Relaxed structures from a DFT study of Bi on Ge's site next to a vacancy of Ge in Ge (Fd-3m)

They can include metastable forms and reference structures, such as a clean host or a free molecule. Learned potentials proposed many of the starting structures, and made any amorphous part.

A periodic cell (BiGe214, charge -3), relaxed in HSE06:
215
Lattice="-16.9712 0.0001 0 -0.0001 16.9732 0 0 0 -16.9735" pbc="T T T"
Ge -16.269 0.701 -16.266
Ge -10.602 0.702 -16.262
Ge -4.946 0.694 -16.26
Ge -13.435 3.535 -16.261
Ge -7.786 3.529 -16.264
Ge -2.131 3.543 -16.257
Ge -16.274 6.375 -16.252
Ge -10.601 6.369 -16.266
Ge -4.985 6.384 -16.258
Ge -13.443 9.203 -16.257
Ge -7.733 9.193 -16.267
Ge -10.594 12.018 -16.26
Ge -16.284 12.058 -16.258
Ge -2.121 14.806 -16.267
Ge -13.429 14.859 -16.264
Ge -7.752 14.824 -16.25
Ge -4.733 11.805 -16.039
Bi -2.5 9.573 -15.887
Ge -12.019 2.118 -14.85
Ge -6.359 2.12 -14.851
Ge -14.852 4.953 -14.851
Ge -3.537 4.98 -14.851
Ge -14.88 10.609 -14.851
Ge -9.162 10.606 -14.854
Ge -12.02 13.432 -14.851
Ge -6.298 13.371 -14.907
Ge -3.534 16.235 -14.854
Ge -9.18 16.253 -14.859
Ge -0.713 2.119 -14.85
Ge -9.189 4.954 -14.845
Ge -12.019 7.785 -14.85
Ge -6.306 7.846 -14.781
Ge -0.705 7.777 -14.826
Ge -0.775 13.378 -14.781
Ge -14.854 16.261 -14.845
Ge -4.732 9.421 -13.655
Ge -2.35 11.805 -13.655
Ge -7.761 6.383 -13.458
Ge -16.283 14.833 -13.458
Ge -13.436 0.705 -13.439
Ge -7.773 0.699 -13.438
Ge -2.128 0.694 -13.442
Ge -16.27 3.539 -13.434
Ge -10.606 3.536 -13.439
Ge -4.946 3.547 -13.441
Ge -13.439 6.371 -13.434
Ge -2.13 6.384 -13.402
Ge -16.284 9.202 -13.402
Ge -10.594 9.2 -13.442
Ge -13.447 12.018 -13.441
Ge -7.736 12.02 -13.44
Ge -10.599 14.845 -13.438
Ge -4.948 14.809 -13.439
Ge -3.607 7.846 -12.081
Ge -6.298 10.553 -12.089
Ge -0.775 10.679 -12.082
Ge -3.48 13.371 -12.089
Ge -14.852 2.12 -12.024
Ge -9.188 2.119 -12.027
Ge -3.536 2.12 -12.028
Ge -0.72 4.947 -12.016
Ge -12.02 4.953 -12.024
Ge -6.363 4.965 -12.025
Ge -14.847 7.792 -12.017
Ge -9.18 7.78 -12.026
Ge -12.02 10.609 -12.028
Ge -14.865 13.435 -12.025
Ge -9.176 13.423 -12.037
Ge -6.351 16.249 -12.037
Ge -12.019 16.261 -12.027
Ge -0.708 16.252 -12.026
Ge -2.121 9.193 -10.654
Ge -4.948 12.02 -10.651
Ge -16.269 0.702 -10.613
Ge -10.605 0.704 -10.611
Ge -4.95 0.699 -10.614
Ge -13.438 3.538 -10.609
Ge -7.771 3.538 -10.616
Ge -2.124 3.529 -10.601
Ge -16.269 6.369 -10.61
Ge -10.602 6.37 -10.613
Ge -4.929 6.383 -10.626
Ge -13.429 9.196 -10.601
Ge -7.751 9.21 -10.636
Ge -16.283 12.002 -10.626
Ge -10.599 12.022 -10.614
Ge -13.438 14.844 -10.616
Ge -7.772 14.845 -10.615
Ge -2.138 14.824 -10.635
Ge -12.021 2.121 -9.196
Ge -6.361 2.119 -9.199
Ge -0.709 2.116 -9.192
Ge -14.854 4.955 -9.195
Ge -9.189 4.951 -9.198
Ge -3.542 4.954 -9.198
Ge -12.016 7.781 -9.192
Ge -6.361 7.78 -9.207
Ge -0.722 7.793 -9.209
Ge -14.854 10.614 -9.198
Ge -9.18 10.601 -9.207
Ge -3.534 10.606 -9.225
Ge -12.019 13.433 -9.199
Ge -6.351 13.423 -9.211
Ge -0.708 13.434 -9.207
Ge -14.851 16.262 -9.198
Ge -9.188 16.261 -9.199
Ge -3.529 16.253 -9.206
Ge -13.437 0.705 -7.781
Ge -7.776 0.704 -7.782
Ge -2.126 0.702 -7.784
Ge -16.268 3.538 -7.779
Ge -10.605 3.537 -7.781
Ge -4.948 3.536 -7.781
Ge -13.438 6.368 -7.779
Ge -7.774 6.37 -7.785
Ge -2.122 6.369 -7.785
Ge -16.269 9.194 -7.785
Ge -10.602 9.198 -7.785
Ge -4.946 9.2 -7.793
Ge -13.436 12.021 -7.781
Ge -7.773 12.022 -7.788
Ge -2.128 12.018 -7.793
Ge -16.27 14.847 -7.785
Ge -10.605 14.848 -7.782
Ge -4.95 14.845 -7.788
Ge -14.852 2.122 -6.364
Ge -9.19 2.121 -6.365
Ge -3.537 2.118 -6.368
Ge -12.022 4.952 -6.364
Ge -6.363 4.953 -6.366
Ge -0.712 4.955 -6.364
Ge -14.855 7.784 -6.364
Ge -9.195 7.781 -6.37
Ge -3.538 7.784 -6.367
Ge -12.018 10.61 -6.368
Ge -6.359 10.609 -6.366
Ge -0.713 10.61 -6.367
Ge -14.852 13.436 -6.366
Ge -9.188 13.433 -6.367
Ge -3.537 13.432 -6.367
Ge -12.021 16.263 -6.365
Ge -6.361 16.261 -6.367
Ge -0.709 16.268 -6.37
Ge -4.948 0.705 -4.95
Ge -2.127 3.535 -4.951
Ge -13.435 9.199 -4.952
Ge -7.786 9.196 -4.957
Ge -10.606 12.021 -4.95
Ge -2.124 14.859 -4.957
Ge -16.268 0.708 -4.949
Ge -10.605 0.705 -4.949
Ge -13.438 3.538 -4.948
Ge -7.778 3.538 -4.948
Ge -16.271 6.371 -4.945
Ge -10.608 6.368 -4.949
Ge -4.953 6.371 -4.948
Ge -2.131 9.203 -4.943
Ge -16.271 12.026 -4.948
Ge -4.946 12.018 -4.939
Ge -7.771 14.844 -4.949
Ge -13.438 14.85 -4.948
Ge -12.022 2.122 -3.534
Ge -6.363 2.12 -3.534
Ge -0.712 2.122 -3.532
Ge -14.854 4.954 -3.532
Ge -9.192 4.955 -3.532
Ge -3.536 4.953 -3.534
Ge -12.022 7.784 -3.532
Ge -6.371 7.792 -3.539
Ge -0.715 7.786 -3.528
Ge -14.852 10.608 -3.534
Ge -9.188 10.614 -3.532
Ge -3.537 10.609 -3.506
Ge -12.02 13.436 -3.534
Ge -6.363 13.435 -3.522
Ge -0.72 13.443 -3.539
Ge -14.854 16.265 -3.532
Ge -9.189 16.262 -3.535
Ge -3.542 16.261 -3.532
Ge -13.438 0.708 -2.118
Ge -7.774 0.702 -2.116
Ge -2.122 0.701 -2.117
Ge -16.271 3.541 -2.115
Ge -10.608 3.538 -2.118
Ge -4.953 3.539 -2.115
Ge -13.441 6.371 -2.115
Ge -7.777 6.369 -2.117
Ge -2.135 6.374 -2.112
Ge -16.274 9.207 -2.112
Ge -10.601 9.194 -2.117
Ge -4.985 9.202 -2.102
Ge -13.439 12.026 -2.115
Ge -7.761 12.002 -2.103
Ge -2.13 12.058 -2.102
Ge -10.602 14.847 -2.116
Ge -4.929 14.833 -2.103
Ge -16.269 14.85 -2.117
Ge -14.854 2.122 -0.702
Ge -9.195 2.116 -0.706
Ge -3.538 2.119 -0.702
Ge -6.371 4.947 -0.695
Ge -12.022 4.955 -0.702
Ge -0.715 4.958 -0.7
Ge -14.858 7.786 -0.7
Ge -9.178 7.793 -0.693
Ge -3.562 7.777 -0.709
Ge -12.019 10.61 -0.702
Ge -0.705 10.634 -0.709
Ge -14.847 13.443 -0.695
Ge -9.18 13.434 -0.707
Ge -12.016 16.268 -0.706
Ge -6.361 16.253 -0.707
Ge -0.722 16.251 -0.693
Ge -6.306 10.679 -0.64
Ge -3.607 13.378 -0.64

A periodic cell (BiGe214, charge -1, net moment 2 μB), relaxed in HSE06:
215
Lattice="-16.9712 0.0001 0 -0.0001 16.9732 0 0 0 -16.9735" pbc="T T T"
Ge -16.262 0.707 -16.265
Ge -10.606 0.708 -16.265
Ge -4.945 0.703 -16.261
Ge -13.439 3.542 -16.262
Ge -7.777 3.538 -16.263
Ge -2.118 3.532 -16.271
Ge -10.611 6.37 -16.261
Ge -4.947 6.368 -16.266
Ge -7.783 9.197 -16.271
Ge -16.255 12.032 -16.254
Ge -10.607 12.024 -16.265
Ge -7.773 14.848 -16.262
Ge -13.435 14.853 -16.267
Ge -16.273 6.393 -16.24
Ge -13.452 9.203 -16.249
Ge -2.121 9.194 -16.244
Ge -4.922 12.014 -16.239
Ge -2.112 14.835 -16.25
Ge -12.022 2.125 -14.85
Ge -3.529 4.947 -14.86
Ge -6.368 7.786 -14.86
Ge -12.022 13.437 -14.852
Ge -14.85 16.266 -14.852
Ge -9.189 16.265 -14.85
Ge -6.36 2.122 -14.85
Ge -0.705 2.122 -14.849
Ge -14.854 4.963 -14.847
Ge -9.193 4.955 -14.85
Ge -12.031 7.786 -14.847
Ge -0.676 7.846 -14.794
Ge -14.886 10.594 -14.816
Ge -9.193 10.61 -14.849
Ge -3.469 10.64 -14.793
Ge -6.352 13.433 -14.847
Ge -0.721 13.402 -14.816
Ge -3.53 16.257 -14.847
Ge -2.12 6.374 -13.457
Ge -4.941 9.196 -13.457
Ge -13.436 0.707 -13.439
Ge -7.771 0.703 -13.436
Ge -2.115 0.701 -13.434
Ge -16.268 3.544 -13.434
Ge -10.612 3.543 -13.436
Ge -4.944 3.539 -13.437
Ge -13.462 6.393 -13.428
Ge -7.775 6.371 -13.437
Ge -10.613 9.2 -13.434
Ge -13.448 12.031 -13.446
Ge -7.771 12.019 -13.434
Ge -16.256 14.839 -13.446
Ge -4.922 14.825 -13.428
Ge -10.607 14.851 -13.439
Ge -16.417 9.406 -13.285
Ge -1.909 11.87 -13.284
Ge -14.908 7.846 -12.054
Ge -3.469 13.379 -12.054
Ge -14.852 2.122 -12.024
Ge -9.196 2.118 -12.024
Ge -3.531 2.12 -12.024
Ge -6.365 4.95 -12.023
Ge -12.034 4.964 -12.025
Ge -0.708 4.968 -12.022
Ge -9.194 7.784 -12.024
Ge -3.56 7.755 -12.044
Ge -12.039 10.611 -12.025
Ge -6.347 10.607 -12.022
Ge -14.886 13.401 -12.009
Ge -9.193 13.435 -12.025
Ge -0.705 16.248 -12.025
Ge -12.03 16.258 -12.025
Ge -6.351 16.253 -12.025
Bi -1.778 9.537 -10.951
Ge -16.417 11.87 -10.819
Ge -16.267 0.701 -10.615
Ge -10.613 0.701 -10.612
Ge -4.946 0.703 -10.61
Ge -13.431 3.532 -10.612
Ge -7.782 3.532 -10.61
Ge -2.116 3.539 -10.614
Ge -16.244 6.374 -10.61
Ge -10.611 6.369 -10.61
Ge -4.954 6.361 -10.602
Ge -13.458 9.194 -10.609
Ge -7.776 9.199 -10.614
Ge -10.613 12.02 -10.615
Ge -4.941 12.043 -10.61
Ge -13.453 14.835 -10.618
Ge -2.121 14.829 -10.609
Ge -7.783 14.856 -10.612
Ge -14.908 10.639 -9.26
Ge -0.676 13.379 -9.26
Ge -12.021 2.117 -9.197
Ge -6.364 2.118 -9.197
Ge -0.706 2.12 -9.198
Ge -14.842 4.947 -9.2
Ge -3.535 4.946 -9.195
Ge -9.196 4.951 -9.197
Ge -12.028 7.786 -9.2
Ge -6.369 7.78 -9.195
Ge -0.686 7.755 -9.169
Ge -9.194 10.61 -9.198
Ge -3.56 10.629 -9.169
Ge -12.031 13.433 -9.2
Ge -6.368 13.445 -9.2
Ge -14.854 16.257 -9.2
Ge -9.198 16.266 -9.197
Ge -3.529 16.259 -9.2
Ge -13.44 0.703 -7.784
Ge -7.78 0.705 -7.781
Ge -2.12 0.703 -7.783
Ge -16.264 3.539 -7.785
Ge -10.61 3.535 -7.781
Ge -4.95 3.533 -7.779
Ge -13.436 6.368 -7.782
Ge -7.782 6.365 -7.779
Ge -2.128 6.361 -7.776
Ge -16.244 9.196 -7.788
Ge -10.611 9.195 -7.783
Ge -4.954 9.188 -7.776
Ge -13.462 12.014 -7.807
Ge -7.776 12.022 -7.785
Ge -2.12 12.043 -7.788
Ge -16.273 14.825 -7.807
Ge -10.612 14.847 -7.784
Ge -4.947 14.851 -7.782
Ge -14.852 2.122 -6.369
Ge -9.193 2.121 -6.367
Ge -3.533 2.118 -6.365
Ge -0.707 4.95 -6.364
Ge -12.023 4.952 -6.367
Ge -6.364 4.951 -6.365
Ge -14.842 7.786 -6.361
Ge -9.196 7.782 -6.365
Ge -3.535 7.78 -6.36
Ge -12.034 10.611 -6.379
Ge -6.365 10.609 -6.364
Ge -0.708 10.607 -6.382
Ge -14.854 13.433 -6.377
Ge -9.193 13.435 -6.369
Ge -3.529 13.445 -6.361
Ge -12.024 16.264 -6.369
Ge -6.363 16.265 -6.367
Ge -0.705 16.254 -6.379
Ge -16.265 0.703 -4.957
Ge -10.608 0.706 -4.952
Ge -13.438 3.538 -4.952
Ge -16.264 6.371 -4.953
Ge -2.116 9.199 -4.953
Ge -16.268 12.019 -4.958
Ge -10.612 12.022 -4.958
Ge -4.944 12.022 -4.953
Ge -13.44 14.848 -4.956
Ge -7.777 14.849 -4.952
Ge -4.948 0.705 -4.949
Ge -7.779 3.536 -4.95
Ge -2.12 3.532 -4.947
Ge -10.61 6.367 -4.949
Ge -4.95 6.365 -4.947
Ge -13.431 9.197 -4.947
Ge -7.782 9.196 -4.947
Ge -2.118 14.856 -4.946
Ge -12.022 2.123 -3.537
Ge -6.363 2.121 -3.536
Ge -0.705 2.118 -3.532
Ge -14.852 4.955 -3.536
Ge -9.193 4.952 -3.536
Ge -3.533 4.951 -3.533
Ge -12.021 7.782 -3.531
Ge -6.364 7.782 -3.533
Ge -0.706 7.784 -3.534
Ge -14.852 10.61 -3.536
Ge -9.196 10.61 -3.532
Ge -3.532 10.61 -3.534
Ge -12.022 13.436 -3.54
Ge -6.36 13.435 -3.536
Ge -0.706 13.435 -3.536
Ge -14.851 16.265 -3.54
Ge -9.192 16.265 -3.537
Ge -3.533 16.266 -3.531
Ge -13.437 0.708 -2.123
Ge -7.777 0.706 -2.12
Ge -2.118 0.701 -2.116
Ge -16.265 3.543 -2.117
Ge -10.608 3.538 -2.12
Ge -4.948 3.535 -2.119
Ge -13.44 6.37 -2.117
Ge -7.78 6.367 -2.119
Ge -2.12 6.369 -2.118
Ge -16.267 9.2 -2.115
Ge -10.613 9.198 -2.116
Ge -4.946 9.195 -2.118
Ge -13.436 12.025 -2.122
Ge -7.772 12.022 -2.117
Ge -2.115 12.02 -2.115
Ge -4.945 14.847 -2.117
Ge -16.262 14.851 -2.122
Ge -10.606 14.85 -2.123
Ge -14.851 2.125 -0.706
Ge -9.191 2.123 -0.706
Ge -3.533 2.117 -0.707
Ge -12.024 4.954 -0.704
Ge -6.363 4.952 -0.706
Ge -0.705 4.964 -0.695
Ge -14.854 7.786 -0.698
Ge -9.198 7.782 -0.707
Ge -3.529 7.786 -0.7
Ge -12.03 10.61 -0.699
Ge -6.351 10.611 -0.694
Ge -0.705 10.611 -0.689
Ge -14.85 13.437 -0.707
Ge -9.189 13.436 -0.706
Ge -3.53 13.433 -0.698
Ge -12.021 16.267 -0.708
Ge -6.361 16.263 -0.704
Ge -0.705 16.258 -0.699

A periodic cell (BiGe214, net moment 0.5 μB), relaxed in HSE06:
215
Lattice="-16.9712 0.0001 0 -0.0001 16.9732 0 0 0 -16.9735" pbc="T T T"
Ge -16.263 0.708 -16.266
Ge -10.606 0.711 -16.265
Ge -4.946 0.704 -16.261
Ge -13.44 3.543 -16.262
Ge -7.778 3.538 -16.263
Ge -2.118 3.533 -16.269
Ge -10.612 6.369 -16.261
Ge -4.948 6.368 -16.267
Ge -13.451 9.2 -16.251
Ge -7.783 9.198 -16.27
Ge -2.126 9.196 -16.254
Ge -16.253 12.039 -16.267
Ge -10.604 12.026 -16.267
Ge -2.117 14.837 -16.253
Ge -13.433 14.855 -16.269
Ge -7.774 14.85 -16.264
Ge -16.27 6.4 -16.234
Ge -4.928 12.02 -16.245
Ge -3.532 4.948 -14.86
Ge -6.371 7.782 -14.861
Ge -9.193 10.611 -14.85
Ge -12.014 13.444 -14.857
Ge -14.847 16.269 -14.855
Ge -9.188 16.268 -14.851
Ge -12.023 2.127 -14.849
Ge -6.359 2.123 -14.849
Ge -0.706 2.122 -14.849
Ge -14.859 4.964 -14.843
Ge -9.194 4.955 -14.848
Ge -12.031 7.789 -14.844
Ge -0.694 7.854 -14.788
Ge -14.878 10.616 -14.824
Ge -3.481 10.63 -14.803
Ge -6.355 13.432 -14.847
Ge -0.713 13.406 -14.823
Ge -3.528 16.257 -14.846
Ge -4.945 9.194 -13.455
Ge -13.436 0.708 -13.439
Ge -7.769 0.703 -13.437
Ge -2.115 0.702 -13.434
Ge -16.269 3.542 -13.432
Ge -10.615 3.546 -13.437
Ge -4.944 3.54 -13.435
Ge -13.468 6.4 -13.432
Ge -7.776 6.37 -13.436
Ge -2.123 6.375 -13.45
Ge -10.61 9.201 -13.433
Ge -13.435 12.039 -13.449
Ge -7.773 12.019 -13.434
Ge -16.253 14.844 -13.448
Ge -4.919 14.82 -13.434
Ge -10.604 14.854 -13.439
Ge -16.399 9.414 -13.301
Ge -1.917 11.87 -13.315
Ge -14.852 2.122 -12.024
Ge -9.197 2.119 -12.024
Ge -3.531 2.12 -12.024
Ge -6.366 4.949 -12.023
Ge -12.039 4.97 -12.021
Ge -0.71 4.966 -12.021
Ge -9.194 7.783 -12.024
Ge -3.566 7.755 -12.038
Ge -14.913 7.854 -12.036
Ge -12.036 10.612 -12.025
Ge -6.352 10.606 -12.023
Ge -14.878 13.406 -12.018
Ge -9.193 13.436 -12.025
Ge -3.466 13.371 -12.047
Ge -6.347 16.25 -12.023
Ge -0.703 16.25 -12.027
Ge -12.03 16.258 -12.027
Bi -1.773 9.543 -10.957
Ge -16.386 11.869 -10.814
Ge -16.267 0.702 -10.615
Ge -10.613 0.701 -10.612
Ge -4.944 0.702 -10.611
Ge -13.433 3.533 -10.612
Ge -7.782 3.531 -10.609
Ge -2.118 3.538 -10.612
Ge -16.252 6.375 -10.607
Ge -10.609 6.368 -10.61
Ge -4.957 6.359 -10.596
Ge -13.447 9.195 -10.604
Ge -7.777 9.197 -10.612
Ge -10.61 12.02 -10.614
Ge -4.941 12.035 -10.612
Ge -13.449 14.837 -10.613
Ge -2.117 14.829 -10.613
Ge -7.781 14.854 -10.613
Ge -0.683 13.37 -9.265
Ge -12.022 2.117 -9.196
Ge -6.364 2.116 -9.197
Ge -0.706 2.12 -9.198
Ge -14.841 4.948 -9.197
Ge -9.196 4.948 -9.195
Ge -3.537 4.943 -9.193
Ge -12.022 7.781 -9.196
Ge -6.374 7.777 -9.192
Ge -0.692 7.755 -9.164
Ge -14.899 10.63 -9.249
Ge -9.194 10.609 -9.198
Ge -3.566 10.623 -9.164
Ge -12.028 13.432 -9.2
Ge -6.367 13.445 -9.199
Ge -14.856 16.257 -9.202
Ge -9.196 16.266 -9.197
Ge -3.529 16.258 -9.201
Ge -13.441 0.704 -7.784
Ge -7.779 0.704 -7.782
Ge -2.119 0.702 -7.785
Ge -16.266 3.54 -7.786
Ge -10.61 3.534 -7.781
Ge -4.951 3.53 -7.778
Ge -13.435 6.368 -7.782
Ge -7.785 6.362 -7.777
Ge -2.134 6.359 -7.773
Ge -16.246 9.194 -7.785
Ge -10.609 9.195 -7.782
Ge -4.958 9.179 -7.772
Ge -13.457 12.02 -7.802
Ge -7.774 12.021 -7.786
Ge -2.118 12.035 -7.789
Ge -16.268 14.82 -7.812
Ge -10.609 14.848 -7.784
Ge -4.946 14.85 -7.784
Ge -14.853 2.123 -6.37
Ge -9.194 2.12 -6.366
Ge -3.533 2.116 -6.366
Ge -6.365 4.949 -6.364
Ge -0.707 4.949 -6.363
Ge -12.023 4.951 -6.365
Ge -14.84 7.782 -6.359
Ge -9.197 7.781 -6.363
Ge -3.538 7.777 -6.355
Ge -12.033 10.608 -6.378
Ge -6.367 10.609 -6.363
Ge -0.707 10.606 -6.378
Ge -14.855 13.432 -6.375
Ge -9.191 13.435 -6.37
Ge -3.531 13.445 -6.362
Ge -0.707 16.25 -6.383
Ge -12.024 16.264 -6.37
Ge -6.363 16.264 -6.367
Ge -16.264 0.703 -4.96
Ge -10.608 0.706 -4.952
Ge -4.948 0.704 -4.95
Ge -13.439 3.538 -4.951
Ge -16.266 6.37 -4.953
Ge -2.118 9.197 -4.952
Ge -16.268 12.019 -4.956
Ge -10.61 12.023 -4.958
Ge -4.944 12.021 -4.955
Ge -7.776 14.849 -4.953
Ge -13.438 14.85 -4.956
Ge -7.78 3.535 -4.949
Ge -2.121 3.531 -4.948
Ge -10.611 6.366 -4.948
Ge -4.953 6.362 -4.944
Ge -13.432 9.198 -4.946
Ge -7.783 9.194 -4.946
Ge -2.117 14.854 -4.949
Ge -12.023 2.124 -3.537
Ge -6.363 2.12 -3.536
Ge -0.707 2.119 -3.532
Ge -3.534 4.948 -3.533
Ge -14.853 4.955 -3.535
Ge -9.194 4.952 -3.535
Ge -12.023 7.782 -3.53
Ge -6.366 7.781 -3.532
Ge -0.706 7.783 -3.535
Ge -14.852 10.611 -3.536
Ge -9.197 10.61 -3.532
Ge -3.532 10.609 -3.535
Ge -12.02 13.437 -3.542
Ge -6.359 13.435 -3.538
Ge -0.705 13.436 -3.536
Ge -14.851 16.268 -3.541
Ge -9.191 16.265 -3.538
Ge -3.533 16.266 -3.533
Ge -13.437 0.711 -2.123
Ge -7.777 0.706 -2.121
Ge -2.118 0.701 -2.116
Ge -16.265 3.546 -2.114
Ge -10.609 3.538 -2.12
Ge -4.949 3.534 -2.118
Ge -13.441 6.369 -2.117
Ge -7.781 6.366 -2.118
Ge -2.12 6.368 -2.12
Ge -16.268 9.201 -2.118
Ge -10.615 9.197 -2.114
Ge -4.948 9.195 -2.12
Ge -13.435 12.026 -2.125
Ge -7.771 12.023 -2.119
Ge -2.116 12.02 -2.118
Ge -4.946 14.848 -2.12
Ge -16.262 14.854 -2.125
Ge -10.605 14.852 -2.124
Ge -14.852 2.127 -0.705
Ge -9.192 2.124 -0.706
Ge -3.533 2.117 -0.706
Ge -12.026 4.956 -0.703
Ge -6.365 4.951 -0.706
Ge -0.709 4.97 -0.689
Ge -14.857 7.789 -0.698
Ge -9.199 7.782 -0.706
Ge -3.534 7.782 -0.706
Ge -12.031 10.615 -0.698
Ge -6.352 10.608 -0.696
Ge -0.705 10.612 -0.693
Ge -14.845 13.444 -0.715
Ge -9.188 13.437 -0.709
Ge -3.53 13.432 -0.7
Ge -12.02 16.27 -0.709
Ge -6.36 16.264 -0.705
Ge -0.703 16.258 -0.699
